Relaxed point defects in InGaN2 (Pmc21)

Each is one defect in a periodic cell, named by the atoms that it adds and removes. Nearby atoms may have rearranged, and its site needn't be the most stable one. Unless it was free, the lattice is the bulk crystal's, which may come from another functional.

One Ga vacancy (Ga15In16N32, charge -3), relaxed in r2SCAN:
63
Lattice="-6.6872 5.8551 5.4524 -6.6872 5.8551 -5.4524 -6.6872 -5.8551 5.4524" pbc="T T T"
In -6.692 4.828 -2.729
In -9.99 4.875 -2.697
N -10.101 6.956 -2.166
N -5.014 3.738 -1.962
N -8.364 3.717 -1.948
In -6.687 0.997 -0.054
In -3.339 0.997 -0.054
Ga -11.701 3.857 -0.05
Ga -8.332 3.873 -0.014
Ga -5.012 3.87 -0.012
In -10.004 6.879 -0.002
Ga -11.701 9.728 -0.023
In -13.348 1.051 0.094
In -10.056 1.053 0.094
N -13.391 4.792 0.523
N -10.011 4.791 0.523
N -13.364 10.627 0.541
N -11.702 2.137 0.638
N -6.666 4.793 0.555
N -5.014 2.077 0.74
N -8.312 2.102 0.772
N -11.7 7.944 0.763
In -10.023 -1.028 2.722
Ga -15.097 1.964 2.725
Ga -8.305 1.964 2.727
Ga -5.014 2.003 2.696
In -13.337 4.745 2.704
In -10.065 4.744 2.704
In -6.688 4.872 2.72
Ga -15.065 7.818 2.715
Ga -11.698 7.81 2.71
In -6.723 -0.981 2.755
N -13.39 6.91 3.235
N -10.009 6.909 3.235
N -13.676 0.92 3.324
N -9.726 0.919 3.323
N -6.615 1.1 3.287
N -16.717 6.928 3.305
N -5.013 -2.038 3.442
N -8.349 -2.137 3.504
N -15.072 3.765 3.494
N -8.331 3.765 3.496
N -5.013 3.784 3.48
N -11.702 3.958 3.627
Ga -8.383 -1.978 5.438
In -13.341 1.056 5.363
In -10.06 1.058 5.362
Ga -15.053 3.877 5.442
Ga -8.352 3.876 5.444
In -6.709 1.025 5.451
Ga -11.703 3.915 5.477
N -10.049 -1.059 6.006
N -16.726 4.773 5.992
N -13.417 4.801 6.052
N -9.988 4.8 6.052
N -8.403 -3.75 6.223
N -15.028 2.103 6.228
N -8.373 2.102 6.228
N -11.701 2.111 6.254
In -10.027 -0.981 8.172
Ga -15.022 1.963 8.167
Ga -11.7 1.995 8.206
N -13.371 1.073 8.757

One Ga vacancy (Ga15In16N32, charge -1), loosely relaxed in r2SCAN:
63
Lattice="-6.6872 5.8551 5.4524 -6.6872 5.8551 -5.4524 -6.6872 -5.8551 5.4524" pbc="T T T"
In -6.762 5.079 -2.651
N -10.144 6.961 -2.174
N -8.378 3.786 -1.96
N -5.095 3.849 -1.972
Ga -11.721 3.877 -0.067
In -6.711 0.996 -0.044
In -3.386 1.012 -0.044
In -13.364 1.058 0.044
In -10.072 1.055 0.003
Ga -8.389 3.887 -0.016
Ga -5.06 3.886 -0.016
In -10.067 6.89 0.01
Ga -11.742 9.762 0.004
N -13.415 4.794 0.501
N -10.043 4.81 0.508
N -11.708 2.138 0.614
N -6.717 4.797 0.556
N -13.411 10.669 0.594
N -5.056 2.098 0.75
N -8.363 2.097 0.777
N -11.738 7.98 0.765
In -10.072 -1.007 2.709
In -6.721 -0.986 2.695
In -3.36 -0.993 2.733
Ga -15.156 1.962 2.722
Ga -5.092 2.03 2.699
Ga -8.382 2.081 2.712
In -13.134 4.74 2.701
In -10.319 4.832 2.707
In -6.767 4.897 2.717
Ga -15.038 7.871 2.73
Ga -11.764 7.893 2.717
In -16.689 4.819 2.757
N -11.367 1.515 3.22
N -6.754 1.114 3.267
N -16.706 6.92 3.255
N -13.406 6.934 3.256
N -10.072 6.992 3.253
N -5.051 -2.056 3.424
N -9.989 1.082 3.419
N -8.392 -2.063 3.477
N -14.951 3.752 3.459
N -5.064 3.809 3.495
N -8.499 3.856 3.471
N -11.807 2.548 3.805
In -13.436 1.02 5.274
Ga -8.372 -1.985 5.438
Ga -15.034 3.865 5.415
Ga -8.38 3.903 5.433
In -6.714 1.021 5.455
Ga -11.658 3.711 5.534
In -10.023 0.984 5.631
N -13.326 4.731 5.939
N -10.051 -1.116 6.026
N -16.707 4.789 5.984
N -10.068 4.766 5.992
N -8.41 -3.776 6.241
N -15.056 2.099 6.199
N -8.36 2.135 6.231
N -11.771 1.955 6.33
Ga -15.074 1.997 8.156
Ga -11.754 1.958 8.249
N -13.445 1.092 8.769

One Ga vacancy (Ga15In16N32, charge +1), loosely relaxed in r2SCAN:
63
Lattice="-6.6872 5.8551 5.4524 -6.6872 5.8551 -5.4524 -6.6872 -5.8551 5.4524" pbc="T T T"
In -6.723 4.991 -2.599
N -10.096 6.882 -2.171
N -8.38 3.762 -1.951
N -5.071 3.767 -1.933
In -6.71 0.997 0.021
In -3.378 0.982 -0.012
Ga -8.366 3.863 -0.013
Ga -5.036 3.855 0.017
Ga -11.721 3.997 0.002
In -10.057 6.897 0.009
Ga -11.736 9.715 0.035
In -13.369 1.005 0.067
In -10.059 1.001 0.119
N -13.43 4.803 0.522
N -10.026 4.809 0.523
N -6.71 4.756 0.588
N -13.394 10.655 0.643
N -8.394 2.095 0.79
N -5.029 2.069 0.774
N -11.742 7.935 0.79
N -11.755 2.351 1.14
N -11.824 2.342 2.499
In -3.386 -1.068 2.716
In -6.725 -1.047 2.732
Ga -15.22 1.979 2.719
Ga -5.042 1.978 2.718
In -10.004 4.828 2.675
In -6.698 4.828 2.744
In -13.458 4.862 2.663
Ga -11.745 7.849 2.73
In -10.051 -1.051 2.755
Ga -8.331 1.946 2.753
In -16.756 4.846 2.767
Ga -15.073 7.844 2.752
N -11.741 3.516 3.175
N -9.776 0.918 3.336
N -6.639 1.045 3.264
N -13.395 6.898 3.305
N -10.069 6.897 3.276
N -16.756 6.933 3.372
N -8.371 -2.168 3.5
N -5.051 -2.14 3.528
N -15.039 3.716 3.511
N -5.034 3.745 3.537
N -8.384 3.752 3.529
In -13.427 0.939 5.233
Ga -8.402 -2.002 5.432
In -10.039 0.976 5.403
In -6.741 1.048 5.43
Ga -11.749 3.743 5.444
Ga -15.057 3.831 5.47
Ga -8.392 3.856 5.479
N -13.369 4.734 5.958
N -10.112 4.726 5.955
N -16.742 4.756 6.016
N -10.048 -1.115 6.056
N -15.024 2.045 6.219
N -11.77 1.984 6.184
N -8.361 -3.799 6.259
N -8.401 2.09 6.271
Ga -15.043 1.933 8.173
Ga -11.736 1.94 8.165
N -13.369 1.049 8.81

One Ga vacancy (Ga15In16N32, charge +3), loosely relaxed in r2SCAN:
63
Lattice="-6.6872 5.8551 5.4524 -6.6872 5.8551 -5.4524 -6.6872 -5.8551 5.4524" pbc="T T T"
In -6.777 4.963 -2.61
N -10.154 6.861 -2.16
N -8.396 3.72 -1.951
N -5.099 3.791 -1.945
In -10.005 0.977 0.011
In -6.678 0.975 -0.024
In -3.388 0.992 0.027
Ga -11.712 3.946 0.043
Ga -8.373 3.853 -0.012
Ga -5.06 3.862 0.004
In -10.084 6.873 0.018
Ga -11.737 9.709 0.016
In -13.412 0.994 0.09
N -13.402 4.747 0.553
N -10.037 4.772 0.577
N -6.725 4.762 0.586
N -13.385 10.65 0.643
N -8.358 2.066 0.76
N -5.045 2.085 0.784
N -11.755 7.935 0.78
N -11.536 2.169 1.229
N -11.204 2.261 2.571
In -6.704 -1.057 2.706
In -3.393 -1.087 2.735
In -10.135 -1.04 2.69
Ga -15.242 1.949 2.74
Ga -5.089 1.982 2.725
Ga -8.263 2.079 2.668
In -13.392 4.734 2.693
In -9.95 4.907 2.716
In -6.672 4.885 2.734
Ga -15.066 7.803 2.719
Ga -11.77 7.847 2.719
N -10.326 1.358 3.129
N -6.759 1.031 3.283
N -11.596 3.369 3.289
N -13.39 6.834 3.26
N -16.758 6.905 3.307
N -10.089 6.944 3.309
N -8.428 -2.047 3.481
N -15.045 3.693 3.516
N -8.36 3.783 3.526
N -5.038 3.754 3.52
N -5.059 -2.157 3.565
In -13.477 0.95 5.288
Ga -8.396 -1.983 5.433
In -10.105 1.028 5.464
In -6.727 0.993 5.466
Ga -11.7 3.748 5.484
Ga -15.06 3.822 5.468
Ga -8.365 3.859 5.484
N -13.348 4.72 5.935
N -10.058 -1.064 5.975
N -10.08 4.729 5.974
N -16.73 4.765 6.006
N -15.068 2.047 6.238
N -11.814 1.994 6.216
N -8.411 2.064 6.214
N -8.375 -3.773 6.27
In -10.051 -1.04 8.175
Ga -11.756 1.939 8.185
Ga -15.077 1.99 8.188
N -13.407 1.096 8.842

One Ga vacancy (Ga15In16N32, charge -2, atomic moments summing to 0.7 μB), loosely relaxed in r2SCAN:
63
Lattice="-6.6872 5.8551 5.4524 -6.6872 5.8551 -5.4524 -6.6872 -5.8551 5.4524" pbc="T T T"
In -6.683 4.849 -2.739
In -9.986 4.868 -2.708
N -10.094 6.951 -2.19
N -8.349 3.721 -1.962
N -5.014 3.744 -1.969
Ga -11.699 3.857 -0.067
In -6.689 1.003 -0.042
In -3.335 1.003 -0.039
Ga -8.327 3.869 -0.029
Ga -5.013 3.869 -0.018
In -10.009 6.891 -0.031
Ga -11.699 9.731 -0.023
In -13.34 1.056 0.076
In -10.059 1.057 0.069
N -13.387 4.794 0.5
N -10.01 4.795 0.5
N -13.367 10.634 0.532
N -6.667 4.782 0.557
N -11.698 2.148 0.653
N -5.013 2.079 0.731
N -8.321 2.1 0.764
N -11.698 7.945 0.756
In -10.036 -1.005 2.711
In -6.723 -0.988 2.741
Ga -15.086 1.963 2.716
Ga -8.31 1.967 2.715
Ga -5.014 1.997 2.684
In -13.398 4.778 2.656
In -9.999 4.783 2.655
In -6.676 4.864 2.724
Ga -15.057 7.819 2.709
Ga -11.699 7.822 2.698
N -13.374 6.896 3.239
N -10.023 6.899 3.241
N -13.648 0.947 3.332
N -9.746 0.948 3.339
N -6.622 1.095 3.264
N -16.715 6.927 3.289
N -5.012 -2.042 3.426
N -8.366 -2.128 3.488
N -15.064 3.762 3.49
N -8.335 3.763 3.49
N -5.013 3.772 3.483
N -11.697 4.033 3.622
Ga -8.384 -1.984 5.423
In -13.365 1.03 5.384
In -10.038 1.03 5.393
In -6.7 1.035 5.424
Ga -15.051 3.872 5.438
Ga -8.349 3.871 5.439
Ga -11.698 3.875 5.527
N -10.046 -1.073 6.008
N -16.72 4.782 5.984
N -13.394 4.789 6.024
N -10.004 4.788 6.026
N -8.391 -3.752 6.216
N -15.037 2.102 6.227
N -11.702 2.084 6.236
N -8.361 2.101 6.226
In -10.036 -0.995 8.175
Ga -15.03 1.967 8.162
Ga -11.702 1.991 8.202
N -13.375 1.075 8.746

One Ga vacancy (Ga15In16N32, atomic moments summing to 0.7 μB), loosely relaxed in r2SCAN:
63
Lattice="-6.6872 5.8551 5.4524 -6.6872 5.8551 -5.4524 -6.6872 -5.8551 5.4524" pbc="T T T"
In -6.721 4.993 -2.599
N -10.084 6.882 -2.169
N -8.381 3.765 -1.953
N -5.067 3.76 -1.932
In -6.703 0.99 0.016
In -3.369 0.973 -0.024
Ga -8.362 3.863 -0.012
Ga -5.033 3.854 0.02
Ga -11.731 3.972 0.002
In -10.052 6.885 0.01
Ga -11.732 9.728 0.038
In -13.35 1.047 0.077
In -10.088 1.049 0.202
N -13.433 4.814 0.526
N -10.029 4.801 0.523
N -6.704 4.756 0.595
N -13.39 10.67 0.646
N -8.353 2.1 0.795
N -5.018 2.065 0.768
N -11.737 7.938 0.786
N -11.778 2.316 1.079
N -12.048 2.362 2.492
In -3.384 -1.064 2.705
In -6.724 -1.049 2.728
Ga -15.178 1.972 2.727
Ga -5.021 1.98 2.714
In -10.014 4.767 2.684
In -13.443 4.853 2.681
Ga -11.743 7.837 2.728
In -10.039 -1.064 2.76
Ga -8.31 1.942 2.755
In -6.688 4.828 2.751
In -16.749 4.864 2.785
Ga -15.08 7.841 2.758
N -11.754 3.57 3.197
N -9.763 0.909 3.319
N -6.619 1.039 3.268
N -13.401 6.909 3.299
N -10.065 6.87 3.26
N -16.757 6.942 3.399
N -8.363 -2.18 3.511
N -5.049 -2.131 3.519
N -15.053 3.72 3.511
N -8.353 3.742 3.535
N -5.024 3.743 3.539
In -13.429 0.936 5.225
Ga -8.401 -1.998 5.448
In -10.041 0.978 5.383
In -6.742 1.047 5.431
Ga -11.753 3.734 5.367
Ga -15.064 3.838 5.464
Ga -8.378 3.864 5.482
N -10.115 4.719 5.945
N -13.369 4.729 5.961
N -16.736 4.766 6.021
N -10.052 -1.106 6.064
N -15.026 2.046 6.219
N -11.771 1.987 6.174
N -8.383 -3.798 6.26
N -8.404 2.091 6.269
Ga -15.041 1.922 8.173
Ga -11.731 1.946 8.159
N -13.366 1.048 8.806

One Ga vacancy (Ga15In16N32, charge +2, atomic moments summing to 0.8 μB), loosely relaxed in r2SCAN:
63
Lattice="-6.6872 5.8551 5.4524 -6.6872 5.8551 -5.4524 -6.6872 -5.8551 5.4524" pbc="T T T"
In -6.773 4.961 -2.608
N -10.163 6.864 -2.159
N -8.393 3.718 -1.954
N -5.095 3.783 -1.944
In -10.011 0.999 0.024
In -6.683 0.974 -0.024
In -3.385 0.984 0.017
Ga -8.361 3.854 -0.01
Ga -5.055 3.859 0.006
In -10.081 6.87 0.023
Ga -11.737 9.717 0.019
In -13.369 1.024 0.137
Ga -11.689 3.913 0.059
N -13.39 4.74 0.553
N -10.023 4.779 0.569
N -6.714 4.769 0.591
N -13.388 10.653 0.647
N -8.346 2.072 0.754
N -5.043 2.079 0.782
N -11.754 7.937 0.778
N -11.571 2.144 1.187
N -11.278 2.199 2.595
In -6.701 -1.052 2.706
In -3.393 -1.087 2.732
In -10.14 -0.998 2.704
Ga -15.271 1.968 2.728
Ga -5.106 1.987 2.726
Ga -8.322 2.071 2.677
In -13.373 4.708 2.698
In -9.975 4.872 2.722
In -6.681 4.897 2.747
Ga -15.064 7.799 2.716
Ga -11.762 7.843 2.719
N -10.255 1.345 3.122
N -6.771 1.038 3.279
N -11.588 3.401 3.298
N -13.386 6.824 3.255
N -16.757 6.911 3.311
N -10.082 6.935 3.301
N -8.432 -2.041 3.479
N -15.057 3.7 3.517
N -8.345 3.794 3.527
N -5.038 3.761 3.519
N -5.056 -2.153 3.565
In -13.473 0.952 5.278
Ga -8.391 -1.982 5.432
In -10.105 1.031 5.428
Ga -11.7 3.736 5.437
In -6.726 0.987 5.463
Ga -15.064 3.826 5.472
Ga -8.36 3.862 5.478
N -13.344 4.716 5.934
N -10.054 -1.06 5.977
N -10.083 4.723 5.975
N -16.731 4.772 6.01
N -15.063 2.048 6.241
N -11.81 1.992 6.213
N -8.411 2.06 6.21
N -8.39 -3.772 6.266
In -10.054 -1.027 8.176
Ga -11.756 1.944 8.183
Ga -15.074 1.989 8.196
N -13.402 1.107 8.864
